Relaxed surfaces of Pd2ZrGe (P63/mmc)

Miller indices refer to the conventional cell with roughly a = 4.3 Å, c = 8.6 Å. A slab's termination, or an adsorbate's site, needn't be the most stable one. Unless it was free, the lattice is the bulk crystal's, which may come from another functional.

A (10-13) slab with CO added as an adsorbate (1 C, 32 Ge, 1 O, 64 Pd and 32 Zr atoms), relaxed in r2SCAN with the first 66 atoms held:
130
Lattice="8.5798 0 0 0 28.0953 0 0 0 24.0456" pbc="T T F"
Ge 0 3.09 7.022
Ge 4.29 3.09 7.022
Ge 2.145 8.113 7.105
Ge 6.435 8.113 7.105
Zr 2.145 4.95 7.197
Zr 6.435 4.95 7.197
Pd 0 9.462 7.219
Pd 4.29 9.462 7.219
Pd 2.145 14.332 7.232
Pd 6.435 14.332 7.232
Ge 0 13.12 7.328
Ge 4.29 13.12 7.328
Zr 0 18.895 7.417
Zr 4.29 18.895 7.417
Ge 0 22.112 7.374
Ge 4.29 22.112 7.374
Pd 0 0.205 7.473
Pd 4.29 0.205 7.473
Pd 0 6.72 7.458
Pd 4.29 6.72 7.458
Pd 2.145 23.383 7.466
Pd 6.435 23.383 7.466
Pd 2.145 1.964 7.627
Pd 6.435 1.964 7.627
Zr 2.145 11.228 7.588
Zr 6.435 11.228 7.588
Pd 0 16.095 7.631
Pd 4.29 16.095 7.631
Pd 2.145 20.582 7.57
Pd 6.435 20.582 7.57
Ge 2.145 27.135 7.59
Ge 6.435 27.135 7.59
Zr 0 25.211 7.834
Zr 4.29 25.211 7.834
Pd 0 11.338 9.325
Pd 4.29 11.338 9.325
Ge 0 5.051 9.389
Ge 4.29 5.051 9.389
Pd 2.145 6.636 9.367
Pd 6.435 6.636 9.367
Zr 2.145 15.991 9.359
Zr 6.435 15.991 9.359
Pd 2.145 25.34 9.544
Pd 6.435 25.34 9.544
Zr 0 1.815 9.611
Zr 4.29 1.815 9.611
Pd 0 20.706 9.594
Pd 4.29 20.706 9.594
Pd 2.145 13.195 9.727
Pd 6.435 13.195 9.727
Ge 2.145 19.275 9.664
Ge 6.435 19.275 9.664
Pd 2.145 3.722 9.823
Pd 6.435 3.722 9.823
Zr 0 8.493 9.773
Zr 4.29 8.493 9.773
Pd 0 17.814 9.815
Pd 4.29 17.814 9.815
Zr 2.145 22.495 10.023
Zr 6.435 22.495 10.023
Pd 0 27.173 10.014
Pd 4.29 27.173 10.014
Ge 2.145 10.837 10.698
Ge 6.435 10.837 10.698
Ge 0 24.72 10.847
Ge 4.29 24.72 10.847
Pd 2.15 8.374 11.507
Zr 8.573 13.013 11.527
Zr 4.296 13.059 11.547
Pd 6.426 8.318 11.572
Pd 0.026 3.754 11.723
Pd 4.247 3.758 11.742
Pd 2.228 17.759 11.719
Pd 6.361 17.765 11.706
Ge 0.005 16.241 11.838
Pd 0.044 22.348 11.838
Pd 4.276 22.392 11.779
Zr 6.438 26.968 11.782
Zr 2.144 27.123 11.785
Ge 2.142 2.222 11.908
Zr 2.134 5.645 11.926
Ge 6.429 2.25 11.973
Zr 6.424 5.55 12.011
Pd 0.007 10.141 11.995
Pd 4.283 10.202 11.983
Pd 2.153 14.871 11.951
Pd 6.424 14.898 12.024
Ge 4.316 16.347 12.035
Zr 4.273 19.622 12.139
Pd 4.303 0.815 12.197
Pd 8.563 0.818 12.191
Pd 6.44 24.144 12.236
Pd 2.142 24.291 12.199
Zr 8.535 19.471 12.257
Zr 2.195 10.269 13.693
Zr 6.387 10.315 13.695
Ge 4.369 8.269 13.825
Pd 4.19 5.51 13.93
Pd 0.006 14.645 13.905
Pd 6.305 19.585 13.883
Pd 2.157 19.674 13.884
Zr 4.182 24.344 13.946
Pd 0.126 5.404 13.966
Ge 8.527 8.504 14.037
Pd 4.247 14.849 13.95
Zr 0.092 24.344 13.971
Pd 6.437 0.513 14.096
Pd 2.142 1.111 14.148
Pd 2.107 7.341 14.069
Pd 0.031 11.951 14.106
Pd 4.261 12.096 14.1
Ge 6.422 13.35 14.057
Zr 1.903 16.663 14.124
Pd 6.518 7.139 14.174
Zr 7.227 17.099 14.179
Ge 2.049 22.33 14.153
Zr 4.657 2.572 14.324
Zr 8.231 2.585 14.302
Ge 2.194 3.972 14.316
Ge 2.158 13.456 14.29
C 0.312 18.736 14.312
Pd 4.308 21.37 14.275
Pd 2.142 26.307 14.322
Pd 8.435 21.197 14.392
Ge 6.443 22.651 14.373
Pd 6.422 25.896 14.371
Ge 4.283 27.448 14.419
Ge 0.012 27.471 14.431
Ge 6.42 4.647 14.78
O 0.361 17.788 15.295

A (10-13) slab (32 Ge, 64 Pd and 32 Zr atoms), relaxed in r2SCAN with the first 66 atoms held:
128
Lattice="8.5798 0 0 0 28.0953 0 0 0 24.0456" pbc="T T F"
Ge 0 3.09 7.022
Ge 4.29 3.09 7.022
Ge 2.145 8.113 7.105
Ge 6.435 8.113 7.105
Zr 2.145 4.95 7.197
Zr 6.435 4.95 7.197
Pd 0 9.462 7.219
Pd 4.29 9.462 7.219
Pd 2.145 14.332 7.232
Pd 6.435 14.332 7.232
Ge 0 13.12 7.328
Ge 4.29 13.12 7.328
Zr 0 18.895 7.417
Zr 4.29 18.895 7.417
Ge 0 22.112 7.374
Ge 4.29 22.112 7.374
Pd 0 0.205 7.473
Pd 4.29 0.205 7.473
Pd 0 6.72 7.458
Pd 4.29 6.72 7.458
Pd 2.145 23.383 7.466
Pd 6.435 23.383 7.466
Pd 2.145 1.964 7.627
Pd 6.435 1.964 7.627
Zr 2.145 11.228 7.588
Zr 6.435 11.228 7.588
Pd 0 16.095 7.631
Pd 4.29 16.095 7.631
Pd 2.145 20.582 7.57
Pd 6.435 20.582 7.57
Ge 2.145 27.135 7.59
Ge 6.435 27.135 7.59
Zr 0 25.211 7.834
Zr 4.29 25.211 7.834
Pd 0 11.338 9.325
Pd 4.29 11.338 9.325
Ge 0 5.051 9.389
Ge 4.29 5.051 9.389
Pd 2.145 6.636 9.367
Pd 6.435 6.636 9.367
Zr 2.145 15.991 9.359
Zr 6.435 15.991 9.359
Pd 2.145 25.34 9.544
Pd 6.435 25.34 9.544
Zr 0 1.815 9.611
Zr 4.29 1.815 9.611
Pd 0 20.706 9.594
Pd 4.29 20.706 9.594
Pd 2.145 13.195 9.727
Pd 6.435 13.195 9.727
Ge 2.145 19.275 9.664
Ge 6.435 19.275 9.664
Pd 2.145 3.722 9.823
Pd 6.435 3.722 9.823
Zr 0 8.493 9.773
Zr 4.29 8.493 9.773
Pd 0 17.814 9.815
Pd 4.29 17.814 9.815
Zr 2.145 22.495 10.023
Zr 6.435 22.495 10.023
Pd 0 27.173 10.014
Pd 4.29 27.173 10.014
Ge 2.145 10.837 10.698
Ge 6.435 10.837 10.698
Ge 0 24.72 10.847
Ge 4.29 24.72 10.847
Pd 2.139 8.396 11.507
Zr -0.001 13.065 11.522
Zr 4.29 13.068 11.523
Pd 6.437 8.334 11.575
Pd 0.034 3.755 11.725
Pd 4.246 3.751 11.736
Pd 6.436 17.734 11.736
Pd 2.146 17.784 11.743
Pd 0.032 22.368 11.813
Pd 4.255 22.368 11.813
Zr 6.435 26.959 11.794
Zr 2.144 27.132 11.772
Ge 2.141 2.206 11.891
Zr 2.143 5.656 11.923
Pd 6.431 14.848 11.947
Pd 2.142 14.868 11.948
Ge 0.004 16.295 11.882
Ge 4.284 16.305 11.889
Ge 6.433 2.262 11.983
Zr 6.425 5.552 12.014
Pd 4.289 10.216 12
Pd 8.577 10.217 12.005
Pd 4.315 0.815 12.199
Pd 8.553 0.815 12.198
Zr 4.332 19.595 12.207
Zr 8.54 19.593 12.209
Pd 6.435 24.141 12.228
Pd 2.143 24.292 12.183
Zr 2.151 10.319 13.69
Zr 6.425 10.342 13.722
Pd 2.145 19.611 13.834
Pd 0.119 5.447 13.94
Pd 4.188 5.482 13.932
Ge 4.364 8.373 13.904
Pd 2.137 7.354 14.049
Ge 8.519 8.433 13.959
Pd 4.272 14.982 13.965
Pd 8.577 14.978 13.967
Pd 6.436 19.393 13.994
Zr 0.151 24.341 13.978
Zr 4.14 24.343 13.973
Pd 6.437 0.493 14.104
Pd 2.145 1.136 14.143
Pd 0.005 12.17 14.074
Pd 4.274 12.179 14.075
Zr 6.426 16.63 14.133
Zr 2.135 16.707 14.119
Pd 6.462 7.142 14.164
Ge 2.138 13.449 14.164
Ge 6.43 13.44 14.163
Ge 2.144 22.267 14.178
Zr 4.665 2.582 14.319
Zr 8.215 2.589 14.31
Ge 2.165 3.965 14.287
Pd 4.451 21.301 14.311
Pd 8.422 21.297 14.309
Pd 2.143 26.344 14.312
Ge 6.437 22.794 14.429
Pd 6.44 25.857 14.377
Ge 0.002 27.461 14.44
Ge 4.292 27.452 14.426
Ge 6.433 4.655 14.79
